Relaxed structures from a DFT study of these cases:
- bis(cyclopentadienyl)dihydridomolybdenum adsorbed on AlN(0001), with NH2 on three in four of the top Al atoms and NH3 on the rest
- the reaction N-H* + MoCp2H2 → N-MoH2(C5H5)* + CpH (MoCp2H2 = bis(cyclopentadienyl)dihydridomolybdenum) on AlN(0001), with NH2 on three in four of the top Al atoms and NH3 on the rest
- the reaction N-H* + MoCp2H2 → N-MoH(C5H5)2* + H2 (MoCp2H2 = bis(cyclopentadienyl)dihydridomolybdenum) on AlN(0001), with NH2 on three in four of the top Al atoms and NH3 on the rest

They can include metastable forms and reference structures, such as a clean host or a free molecule. Learned potentials proposed many of the starting structures, and made any amorphous part.

A slab (Al48C10H48MoN60), relaxed in r2SCAN+rVV10 with the first 57 atoms held:
167
Lattice="10.7517 0 0 -5.3759 9.3113 0 0 0 32.5" pbc="T T F"
H 1.787 0.009 6
H -0.886 1.552 6
H 1.786 3.095 6
H 7.163 3.113 6
H 4.49 4.656 6
H 1.787 6.216 6
H 7.163 6.199 6
H -0.885 7.759 6
H 1.787 9.303 6
N 7.169 0.002 7.022
N 4.48 1.552 7.023
N 9.854 1.552 7.022
N 1.793 3.106 7.022
N 7.169 3.103 7.022
N -0.896 4.656 7.023
N 4.478 4.656 7.022
N -3.583 6.209 7.023
N 1.793 6.206 7.022
N -0.897 7.76 7.023
N 4.48 7.759 7.023
N -3.583 9.31 7.023
Al 3.621 0.063 7.587
Al 0.896 1.552 7.617
Al 6.199 1.552 7.587
Al 3.62 3.04 7.587
Al -1.755 3.167 7.587
Al 0.823 4.656 7.587
Al 6.272 4.656 7.617
Al -1.755 6.144 7.587
Al 3.62 6.271 7.587
Al 0.896 7.76 7.617
Al 6.199 7.759 7.587
Al 3.621 9.248 7.587
N 3.584 0 9.482
N 8.96 0 9.482
N 0.896 1.552 9.482
N 6.272 1.552 9.482
N -1.792 3.104 9.482
N 3.584 3.104 9.482
N 0.896 4.656 9.482
N 6.272 4.656 9.482
N -1.792 6.208 9.482
N 3.584 6.208 9.482
N -4.48 7.759 9.482
N 0.896 7.759 9.482
Al 1.792 0 10.07
Al 7.168 0 10.07
Al -0.896 1.552 10.07
Al 4.48 1.552 10.07
Al 1.792 3.104 10.07
Al 7.168 3.104 10.07
Al -0.896 4.656 10.07
Al 4.48 4.656 10.07
Al -3.584 6.208 10.07
Al 1.792 6.208 10.07
Al -0.896 7.759 10.07
Al 4.48 7.759 10.07
N 1.79 0.006 11.948
N -0.89 1.552 11.948
N 7.165 3.11 11.948
N 7.164 6.204 11.949
N -0.891 7.758 11.949
N 1.789 9.306 11.947
N 4.478 1.552 11.957
N 1.789 3.103 11.953
N -0.895 4.657 11.957
N 4.483 4.654 11.952
N 1.792 6.211 11.954
N 4.48 7.758 11.957
Al 8.957 0.005 12.556
Al 0.898 1.554 12.584
Al 6.277 1.552 12.556
Al 3.579 3.107 12.568
Al 8.957 3.099 12.557
Al 0.9 4.658 12.569
Al 6.27 4.657 12.583
Al -1.797 6.212 12.561
Al 3.584 6.202 12.568
Al -4.473 7.762 12.559
Al 0.895 7.758 12.582
Al -1.794 9.305 12.559
N 8.957 0.006 14.433
N 6.278 1.552 14.432
N 8.956 3.099 14.434
N -1.802 6.211 14.442
N -4.472 7.767 14.438
N -1.792 9.301 14.439
N 0.899 1.555 14.464
N 3.577 3.101 14.454
N 0.896 4.664 14.456
N 6.269 4.657 14.464
N 3.592 6.202 14.455
N 0.894 7.758 14.462
Al 4.486 1.544 14.972
Al -0.905 4.653 14.979
Al 4.484 7.768 14.972
Al 1.797 0.008 15.073
Al 7.167 0.003 15.071
Al 9.853 1.551 15.072
Al 1.782 3.113 15.091
Al 7.169 3.103 15.072
Al 4.483 4.644 15.092
Al 1.801 6.216 15.084
Al 7.157 6.21 15.075
Al -0.894 7.751 15.073
N 7.105 0.001 16.933
N 1.86 0.07 16.939
N -0.865 1.504 16.936
N 4.526 1.474 16.911
N 1.676 3.102 16.929
N 7.199 3.157 16.932
N 4.503 4.495 16.937
N -1.01 4.676 16.915
N 7.05 6.245 16.937
N 1.885 6.324 16.926
N -0.88 7.667 16.941
N 4.522 7.819 16.912
H 5.374 0.947 17.196
H 3.666 1.001 17.235
H -0.063 2.084 17.197
H 6.313 3.566 17.233
H -1.895 4.206 17.191
H -1.007 5.662 17.226
H 5.368 7.311 17.225
H 1.822 8.336 17.222
H 4.549 8.81 17.208
H 1.04 0.538 17.313
H 4.578 2.433 17.268
H -0.228 4.18 17.342
H 7.01 5.312 17.334
H 3.669 7.373 17.264
H -0.056 8.128 17.315
H 7.889 0.459 17.384
H 9.104 1.968 17.382
H 1.997 2.292 17.442
H 7.207 2.251 17.386
H 3.64 4.198 17.374
H 2.498 5.69 17.417
H -2.889 6.656 17.384
H -1.648 8.18 17.363
H -3.557 8.464 17.371
H 1.736 3.907 17.537
H 4.932 5.197 17.525
H 1.025 6.364 17.458
H 0.508 4.537 19.433
H -0.186 6.884 19.417
H 0.597 2.094 19.458
H 3.238 2.529 19.488
H 2.609 4.89 19.494
H 2.437 7.333 19.481
C 1.171 2.442 20.304
C 2.566 2.673 20.319
C 0.454 6.74 20.275
C 1.847 6.984 20.313
Mo 1.517 4.713 20.768
C 0.043 6.263 21.55
C 0.644 2.769 21.582
C 2.939 3.148 21.607
C 2.334 6.665 21.61
H -0.967 6.026 21.841
H -0.385 2.666 21.886
H 3.942 3.367 21.934
H 3.349 6.786 21.953
C 1.743 3.199 22.395
C 1.21 6.226 22.382
H 1.686 3.478 23.434
H 1.231 5.948 23.423

A slab (Al48C10H48MoN60), relaxed in r2SCAN+rVV10 with the first 57 atoms held:
167
Lattice="10.7517 0 0 -5.3759 9.3113 0 0 0 32.5" pbc="T T F"
H 1.787 0.009 6
H -0.886 1.552 6
H 1.786 3.095 6
H 7.163 3.113 6
H 4.49 4.656 6
H 1.787 6.216 6
H 7.163 6.199 6
H -0.885 7.759 6
H 1.787 9.303 6
N 7.169 0.002 7.022
N 4.48 1.552 7.023
N 9.854 1.552 7.022
N 1.793 3.106 7.022
N 7.169 3.103 7.022
N -0.896 4.656 7.023
N 4.478 4.656 7.022
N -3.583 6.209 7.023
N 1.793 6.206 7.022
N -0.897 7.76 7.023
N 4.48 7.759 7.023
N -3.583 9.31 7.023
Al 3.621 0.063 7.587
Al 0.896 1.552 7.617
Al 6.199 1.552 7.587
Al 3.62 3.04 7.587
Al -1.755 3.167 7.587
Al 0.823 4.656 7.587
Al 6.272 4.656 7.617
Al -1.755 6.144 7.587
Al 3.62 6.271 7.587
Al 0.896 7.76 7.617
Al 6.199 7.759 7.587
Al 3.621 9.248 7.587
N 3.584 0 9.482
N 8.96 0 9.482
N 0.896 1.552 9.482
N 6.272 1.552 9.482
N -1.792 3.104 9.482
N 3.584 3.104 9.482
N 0.896 4.656 9.482
N 6.272 4.656 9.482
N -1.792 6.208 9.482
N 3.584 6.208 9.482
N -4.48 7.759 9.482
N 0.896 7.759 9.482
Al 1.792 0 10.07
Al 7.168 0 10.07
Al -0.896 1.552 10.07
Al 4.48 1.552 10.07
Al 1.792 3.104 10.07
Al 7.168 3.104 10.07
Al -0.896 4.656 10.07
Al 4.48 4.656 10.07
Al -3.584 6.208 10.07
Al 1.792 6.208 10.07
Al -0.896 7.759 10.07
Al 4.48 7.759 10.07
N 1.791 0.005 11.949
N -0.889 1.553 11.946
N 7.164 3.11 11.947
N 7.164 6.204 11.948
N -0.891 7.758 11.948
N 1.789 9.306 11.947
N 4.477 1.553 11.956
N 1.79 3.103 11.955
N -0.894 4.657 11.957
N 4.482 4.654 11.955
N 1.792 6.21 11.954
N 4.48 7.756 11.956
Al 8.959 0.005 12.553
Al 0.898 1.554 12.582
Al 6.276 1.553 12.554
Al 3.58 3.107 12.573
Al 8.957 3.099 12.555
Al 0.901 4.658 12.572
Al 6.27 4.657 12.583
Al -1.797 6.212 12.56
Al 3.583 6.202 12.572
Al -4.474 7.761 12.559
Al 0.896 7.757 12.581
Al -1.793 9.305 12.56
N 8.961 0.007 14.427
N 6.277 1.552 14.428
N 8.954 3.098 14.43
N -1.802 6.211 14.439
N -4.472 7.766 14.438
N -1.789 9.3 14.44
N 0.899 1.555 14.462
N 3.578 3.1 14.463
N 0.896 4.663 14.463
N 6.267 4.658 14.463
N 3.589 6.204 14.462
N 0.897 7.755 14.46
Al 4.489 1.541 14.982
Al -0.91 4.652 14.974
Al 4.484 7.771 14.976
Al 1.798 0.008 15.069
Al 7.171 0.003 15.058
Al 9.853 1.552 15.07
Al 1.781 3.105 15.094
Al 7.167 3.102 15.068
Al 4.483 4.645 15.096
Al 1.799 6.217 15.092
Al 7.158 6.209 15.073
Al -0.89 7.75 15.075
N 7.126 0.008 16.913
N 1.864 0.059 16.932
N 4.532 1.445 16.916
N 9.879 1.498 16.93
N 1.651 3.135 16.942
N 7.202 3.139 16.929
N 4.509 4.517 16.941
N -1.006 4.658 16.912
N 7.053 6.24 16.935
N 1.895 6.306 16.945
N -0.879 7.638 16.935
N 4.531 7.84 16.915
H 5.374 0.908 17.202
H 3.68 0.967 17.248
H -0.071 2.051 17.234
H 6.323 3.556 17.238
H -1.891 4.19 17.19
H -0.99 5.648 17.216
H 5.369 7.325 17.234
H 1.793 8.345 17.211
H 4.575 8.838 17.198
H 7.945 0.423 17.345
H 1.07 0.555 17.324
H 7.183 2.212 17.342
H 4.594 2.379 17.322
H -0.215 4.138 17.296
H 7.004 5.31 17.338
H 3.679 7.422 17.294
H -3.593 8.443 17.337
H 9.093 1.955 17.38
H 1.791 4.018 17.412
H 3.693 4.149 17.409
H 2.599 5.733 17.389
H -2.889 6.649 17.387
H -1.649 8.138 17.368
H -0.067 8.059 17.376
H 2.029 2.394 17.517
H 4.956 5.201 17.536
H 1.061 6.316 17.517
H -1.389 6.737 19.421
H 1.894 7.799 19.407
H -2.828 9.001 19.403
H 7.135 1.165 19.452
H 4.812 0.514 19.69
C 7.09 0.521 20.314
C -1.65 7.324 20.287
C 1.749 8.41 20.283
C -2.433 8.511 20.28
Mo -0.298 8.962 21.112
C 1.629 7.961 21.639
C -2.579 8.964 21.613
C 6.948 0.943 21.657
H 4.6 1.172 21.653
C -1.319 7.048 21.653
H 2.267 0.54 21.918
H 6.873 1.966 21.986
H -0.762 6.194 22.005
H 1.661 6.935 21.967
C -1.888 8.073 22.478
C 1.511 9.107 22.492
H -1.851 8.132 23.553
H 1.438 9.107 23.567

A slab (Al48C10H48MoN60), relaxed in r2SCAN+rVV10 with the first 57 atoms held:
167
Lattice="10.7517 0 0 -5.3759 9.3113 0 0 0 32.5" pbc="T T F"
H 1.787 0.009 6
H -0.886 1.552 6
H 1.786 3.095 6
H 7.163 3.113 6
H 4.49 4.656 6
H 1.787 6.216 6
H 7.163 6.199 6
H -0.885 7.759 6
H 1.787 9.303 6
N 7.169 0.002 7.022
N 4.48 1.552 7.023
N 9.854 1.552 7.022
N 1.793 3.106 7.022
N 7.169 3.103 7.022
N -0.896 4.656 7.023
N 4.478 4.656 7.022
N -3.583 6.209 7.023
N 1.793 6.206 7.022
N -0.897 7.76 7.023
N 4.48 7.759 7.023
N -3.583 9.31 7.023
Al 3.621 0.063 7.587
Al 0.896 1.552 7.617
Al 6.199 1.552 7.587
Al 3.62 3.04 7.587
Al -1.755 3.167 7.587
Al 0.823 4.656 7.587
Al 6.272 4.656 7.617
Al -1.755 6.144 7.587
Al 3.62 6.271 7.587
Al 0.896 7.76 7.617
Al 6.199 7.759 7.587
Al 3.621 9.248 7.587
N 3.584 0 9.482
N 8.96 0 9.482
N 0.896 1.552 9.482
N 6.272 1.552 9.482
N -1.792 3.104 9.482
N 3.584 3.104 9.482
N 0.896 4.656 9.482
N 6.272 4.656 9.482
N -1.792 6.208 9.482
N 3.584 6.208 9.482
N -4.48 7.759 9.482
N 0.896 7.759 9.482
Al 1.792 0 10.07
Al 7.168 0 10.07
Al -0.896 1.552 10.07
Al 4.48 1.552 10.07
Al 1.792 3.104 10.07
Al 7.168 3.104 10.07
Al -0.896 4.656 10.07
Al 4.48 4.656 10.07
Al -3.584 6.208 10.07
Al 1.792 6.208 10.07
Al -0.896 7.759 10.07
Al 4.48 7.759 10.07
N -0.891 1.55 11.948
N 1.789 3.099 11.947
N 7.167 3.109 11.949
N 4.486 4.656 11.949
N 1.789 6.213 11.947
N 1.788 9.308 11.948
N 1.791 0.003 11.953
N 4.481 1.552 11.956
N -0.898 4.657 11.958
N 7.165 6.206 11.954
N -0.894 7.758 11.952
N 4.481 7.759 11.957
Al 8.955 0.004 12.558
Al 0.896 1.551 12.581
Al 6.278 1.554 12.56
Al 3.581 3.109 12.557
Al 8.959 3.097 12.561
Al 0.902 4.656 12.556
Al 6.274 4.657 12.585
Al -1.796 6.212 12.57
Al 3.581 6.202 12.558
Al -4.475 7.761 12.57
Al 0.894 7.76 12.583
Al -1.792 9.307 12.567
N 8.95 0.001 14.436
N 6.281 1.558 14.44
N 3.581 3.109 14.435
N 8.963 3.093 14.442
N 0.904 4.654 14.431
N 3.579 6.201 14.435
N 0.894 1.55 14.46
N 6.275 4.656 14.466
N -1.799 6.207 14.458
N -4.479 7.766 14.457
N 0.891 7.762 14.462
N -1.786 9.31 14.451
Al 4.484 1.56 14.976
Al -0.888 4.653 14.973
Al 4.47 7.755 14.975
Al 1.798 0.01 15.083
Al 7.16 0 15.07
Al 9.859 1.539 15.073
Al 1.792 3.105 15.07
Al 7.175 3.109 15.073
Al 4.478 4.654 15.074
Al 1.791 6.206 15.072
Al 7.158 6.21 15.094
Al -0.899 7.751 15.092
N 7.083 0.021 16.939
N 1.943 0.093 16.929
N 9.888 1.409 16.936
N 4.536 1.632 16.915
N 1.725 3.088 16.935
N 7.255 3.152 16.941
N -0.849 4.51 16.898
N 4.512 4.595 16.935
N 7.03 6.234 16.941
N 1.813 6.265 16.932
N -0.881 7.719 16.926
N 4.411 7.754 16.913
H -0.002 3.955 17.14
H 5.375 1.125 17.238
H 1.835 2.111 17.216
H 4.571 2.631 17.195
H -1.709 4.011 17.183
H 5.307 5.158 17.241
H 0.927 6.674 17.23
H 3.534 7.287 17.207
H 4.429 8.741 17.226
H 3.688 1.199 17.289
H -0.019 1.804 17.333
H 6.462 3.65 17.335
H 5.217 7.233 17.272
H 1.721 8.379 17.292
H -2.687 8.802 17.265
H 7.908 0.434 17.359
H 9.142 1.917 17.399
H 7.182 2.227 17.353
H 2.499 3.558 17.39
H 3.722 5.038 17.39
H -0.79 5.388 17.409
H 1.829 5.374 17.414
H -3.457 7.095 17.399
H 1.142 0.021 17.541
H 7.415 5.476 17.49
H -1.466 7.179 17.545
H -0.289 8.325 17.473
H 8.336 3.686 19.259
H 0.257 3.462 19.351
H 0.157 5.899 19.432
H -1.967 6.097 19.393
H -1.98 8.561 19.504
H 0.681 8.282 19.552
C -1.796 3.85 20.129
C -0.386 3.727 20.177
C -1.399 8.205 20.341
C 0.007 8.059 20.365
Mo -0.929 5.941 20.716
C -2.265 4.236 21.416
C 0.051 4.037 21.493
C 0.388 7.553 21.638
C -1.926 7.793 21.596
H 7.456 4.364 21.7
H 1.069 4.001 21.846
H -2.961 7.831 21.891
H 1.397 7.373 21.97
C -1.116 4.344 22.266
C -0.812 7.397 22.406
H -1.131 4.581 23.317
H -0.865 7.071 23.432

A slab (Al48C10H48MoN60), relaxed in r2SCAN+rVV10 with the first 57 atoms held:
167
Lattice="10.7517 0 0 -5.3759 9.3113 0 0 0 32.5" pbc="T T F"
H 1.787 0.009 6
H -0.886 1.552 6
H 1.786 3.095 6
H 7.163 3.113 6
H 4.49 4.656 6
H 1.787 6.216 6
H 7.163 6.199 6
H -0.885 7.759 6
H 1.787 9.303 6
N 7.169 0.002 7.022
N 4.48 1.552 7.023
N 9.854 1.552 7.022
N 1.793 3.106 7.022
N 7.169 3.103 7.022
N -0.896 4.656 7.023
N 4.478 4.656 7.022
N -3.583 6.209 7.023
N 1.793 6.206 7.022
N -0.897 7.76 7.023
N 4.48 7.759 7.023
N -3.583 9.31 7.023
Al 3.621 0.063 7.587
Al 0.896 1.552 7.617
Al 6.199 1.552 7.587
Al 3.62 3.04 7.587
Al -1.755 3.167 7.587
Al 0.823 4.656 7.587
Al 6.272 4.656 7.617
Al -1.755 6.144 7.587
Al 3.62 6.271 7.587
Al 0.896 7.76 7.617
Al 6.199 7.759 7.587
Al 3.621 9.248 7.587
N 3.584 0 9.482
N 8.96 0 9.482
N 0.896 1.552 9.482
N 6.272 1.552 9.482
N -1.792 3.104 9.482
N 3.584 3.104 9.482
N 0.896 4.656 9.482
N 6.272 4.656 9.482
N -1.792 6.208 9.482
N 3.584 6.208 9.482
N -4.48 7.759 9.482
N 0.896 7.759 9.482
Al 1.792 0 10.07
Al 7.168 0 10.07
Al -0.896 1.552 10.07
Al 4.48 1.552 10.07
Al 1.792 3.104 10.07
Al 7.168 3.104 10.07
Al -0.896 4.656 10.07
Al 4.48 4.656 10.07
Al -3.584 6.208 10.07
Al 1.792 6.208 10.07
Al -0.896 7.759 10.07
Al 4.48 7.759 10.07
N 1.79 0.005 11.948
N -0.891 1.55 11.95
N -0.89 7.758 11.948
N 1.787 9.308 11.944
N 4.478 1.553 11.959
N 1.788 3.104 11.954
N 7.167 3.108 11.95
N -0.894 4.658 11.959
N 4.484 4.652 11.953
N 1.794 6.212 11.953
N 7.164 6.204 11.95
N 4.479 7.757 11.958
Al 8.949 0.003 12.56
Al 6.279 1.55 12.561
Al 0.896 1.553 12.581
Al 3.578 3.108 12.568
Al 8.959 3.098 12.557
Al 0.901 4.662 12.57
Al 6.272 4.655 12.584
Al -1.796 6.213 12.561
Al 3.585 6.2 12.566
Al -4.474 7.762 12.559
Al 0.9 7.764 12.583
Al -1.794 9.303 12.554
N 6.273 1.558 14.44
N -1.788 3.096 14.436
N -1.802 6.214 14.444
N -4.468 7.767 14.44
N -1.789 9.298 14.434
N 3.573 9.308 14.438
N 0.901 1.554 14.462
N 3.568 3.103 14.459
N 0.897 4.671 14.46
N 6.271 4.658 14.467
N 3.596 6.195 14.453
N 0.898 7.76 14.46
Al 4.481 1.544 14.956
Al -0.906 4.657 14.973
Al 4.484 7.765 14.963
Al 1.803 0.007 15.069
Al 9.852 1.536 15.065
Al 1.771 3.11 15.087
Al 7.176 3.103 15.07
Al 4.484 4.64 15.087
Al 1.805 6.229 15.079
Al 7.159 6.211 15.076
Al -0.886 7.754 15.067
Al 7.165 0.004 15.162
N 1.904 0.09 16.939
N 9.927 1.395 16.906
N 4.447 1.492 16.9
N 1.607 3.147 16.94
N 7.234 3.136 16.939
N 4.523 4.482 16.941
N -0.989 4.65 16.913
N 7.064 6.228 16.946
N 1.946 6.338 16.925
N -0.789 7.665 16.934
N 4.53 7.807 16.891
H 5.256 0.948 17.217
H 3.559 1.022 17.185
H 7.317 2.167 17.247
H -1.867 4.167 17.19
H -0.968 5.626 17.246
H 5.344 7.251 17.207
H 3.638 7.434 17.234
H 0.109 8.07 17.208
H 4.628 8.797 17.18
H 1.042 0.523 17.27
H -0.226 2.105 17.318
H 4.518 2.448 17.261
H 6.325 3.452 17.278
H -0.185 4.125 17.268
H 7.073 5.282 17.319
H 2.609 5.692 17.332
H 9.057 1.384 17.416
H 1.798 4.013 17.424
H 3.678 4.197 17.414
H -2.88 6.663 17.382
H -1.482 8.203 17.442
H -3.477 8.489 17.381
H 1.941 2.373 17.501
H 5.007 5.161 17.514
H 1.113 6.377 17.499
H 2.163 9.29 17.807
N 2.035 9.271 18.894
H 1.429 8.461 19.031
H 6.79 0.753 19.066
H 8.384 2.593 19.137
H 2.951 6.724 19.186
H 0.132 1.685 19.485
H 5.486 7.534 19.507
C 8.816 2.261 20.072
C 3.405 7.022 20.118
C -0.625 1.767 20.25
C 4.727 7.494 20.273
Mo 3.397 9.295 20.893
C 8.135 2.178 21.312
C 2.739 7.126 21.364
H 7.112 2.468 21.488
H 1.81 9.304 21.464
C -0.47 1.452 21.64
H 1.713 6.857 21.554
C 4.899 7.83 21.657
H 0.446 1.133 22.109
H 5.823 8.145 22.111
C 9.043 1.699 22.309
C 3.663 7.61 22.343
H 8.85 1.627 23.367
H 3.483 7.702 23.401

A slab (Al48C10H48MoN60), relaxed in r2SCAN+rVV10 with the first 57 atoms held:
167
Lattice="10.7517 0 0 -5.3759 9.3113 0 0 0 32.5" pbc="T T F"
H 1.787 0.009 6
H -0.886 1.552 6
H 1.786 3.095 6
H 7.163 3.113 6
H 4.49 4.656 6
H 1.787 6.216 6
H 7.163 6.199 6
H -0.885 7.759 6
H 1.787 9.303 6
N 7.169 0.002 7.022
N 4.48 1.552 7.023
N 9.854 1.552 7.022
N 1.793 3.106 7.022
N 7.169 3.103 7.022
N -0.896 4.656 7.023
N 4.478 4.656 7.022
N -3.583 6.209 7.023
N 1.793 6.206 7.022
N -0.897 7.76 7.023
N 4.48 7.759 7.023
N -3.583 9.31 7.023
Al 3.621 0.063 7.587
Al 0.896 1.552 7.617
Al 6.199 1.552 7.587
Al 3.62 3.04 7.587
Al -1.755 3.167 7.587
Al 0.823 4.656 7.587
Al 6.272 4.656 7.617
Al -1.755 6.144 7.587
Al 3.62 6.271 7.587
Al 0.896 7.76 7.617
Al 6.199 7.759 7.587
Al 3.621 9.248 7.587
N 3.584 0 9.482
N 8.96 0 9.482
N 0.896 1.552 9.482
N 6.272 1.552 9.482
N -1.792 3.104 9.482
N 3.584 3.104 9.482
N 0.896 4.656 9.482
N 6.272 4.656 9.482
N -1.792 6.208 9.482
N 3.584 6.208 9.482
N -4.48 7.759 9.482
N 0.896 7.759 9.482
Al 1.792 0 10.07
Al 7.168 0 10.07
Al -0.896 1.552 10.07
Al 4.48 1.552 10.07
Al 1.792 3.104 10.07
Al 7.168 3.104 10.07
Al -0.896 4.656 10.07
Al 4.48 4.656 10.07
Al -3.584 6.208 10.07
Al 1.792 6.208 10.07
Al -0.896 7.759 10.07
Al 4.48 7.759 10.07
N 1.791 0.007 11.953
N -0.89 1.553 11.955
N 4.478 1.554 11.965
N 1.791 3.103 11.96
N 7.162 3.109 11.955
N -0.895 4.656 11.962
N 4.483 4.653 11.961
N 1.792 6.209 11.958
N 7.164 6.201 11.955
N -0.893 7.759 11.95
N 4.482 7.757 11.961
N 1.791 9.308 11.959
Al 8.966 0.003 12.547
Al 6.273 1.557 12.55
Al 0.9 1.555 12.579
Al 3.579 3.108 12.573
Al 8.954 3.101 12.554
Al 0.899 4.655 12.566
Al 6.27 4.655 12.588
Al -1.796 6.213 12.556
Al 3.585 6.202 12.562
Al -4.47 7.76 12.553
Al 0.891 7.754 12.563
Al -1.794 9.305 12.557
N 8.964 0 14.438
N 6.276 1.548 14.443
N 8.949 3.101 14.435
N -1.794 6.218 14.438
N -4.466 7.765 14.434
N 0.896 7.76 14.448
N -1.791 9.301 14.44
N 0.898 1.558 14.464
N 3.577 3.1 14.469
N 0.893 4.664 14.46
N 6.269 4.653 14.476
N 3.588 6.208 14.453
Al 7.167 0.003 14.979
Al 4.486 1.538 14.987
Al -0.912 4.658 14.976
Al 4.497 7.759 14.973
Al 1.796 0.008 15.062
Al -0.895 1.563 15.057
Al 1.779 3.109 15.097
Al 7.17 3.099 15.094
Al 4.478 4.65 15.092
Al -3.583 6.209 15.067
Al 1.796 6.215 15.059
Al -0.889 7.759 15.075
N 1.867 0.121 16.921
N 4.383 1.534 16.914
N 9.837 1.517 16.92
N 1.627 3.191 16.942
N 7.173 3.175 16.944
N 4.484 4.585 16.939
N -1.019 4.679 16.915
N 7.076 6.265 16.928
N 1.9 6.366 16.912
N -0.855 7.691 16.926
N 4.656 7.787 16.918
N 2.007 9.214 16.897
H 8.303 0.286 17.134
H 3.459 1.087 17.121
H 5.543 7.267 17.141
H 2.051 8.18 17.065
H -0.093 2.026 17.248
H 4.374 2.51 17.218
H 6.285 3.596 17.215
H -1.915 4.228 17.187
H -1.005 5.662 17.233
H 4.735 8.761 17.241
H 1.085 0.612 17.335
H 9.073 2.028 17.349
H -0.242 4.149 17.315
H 7.061 5.337 17.339
H 2.648 5.824 17.327
H 1.75 4.095 17.375
H -2.873 6.707 17.364
H 3.885 7.347 17.412
H -1.565 8.222 17.415
H -3.472 8.558 17.432
H 5.059 1.067 17.528
H 3.686 4.26 17.464
H 5.026 5.207 17.523
H 1.082 6.279 17.501
H -0.019 7.913 17.452
H 7.251 2.393 17.592
H 1.992 2.49 17.571
H 6.767 0.259 17.657
H 0.236 9.268 19.028
H 5.198 3.25 19.05
H 9.039 0.547 19.155
H 2.139 7.603 19.189
H 3.441 1.18 19.361
C 5.07 2.626 19.919
C 8.421 0.187 19.963
C 2.294 8.283 20.013
C 4.108 1.581 20.109
Mo 6.226 0.719 20.47
C 5.75 2.794 21.164
C 8.328 0.776 21.26
C 1.76 8.09 21.314
C 4.166 1.112 21.443
H 6.498 3.542 21.377
H 8.816 1.686 21.574
H 1.2 7.237 21.66
H 3.539 0.354 21.883
C 5.185 1.865 22.1
C 2.17 9.216 22.09
H 7.321 0.059 23.133
H 5.472 1.76 23.134
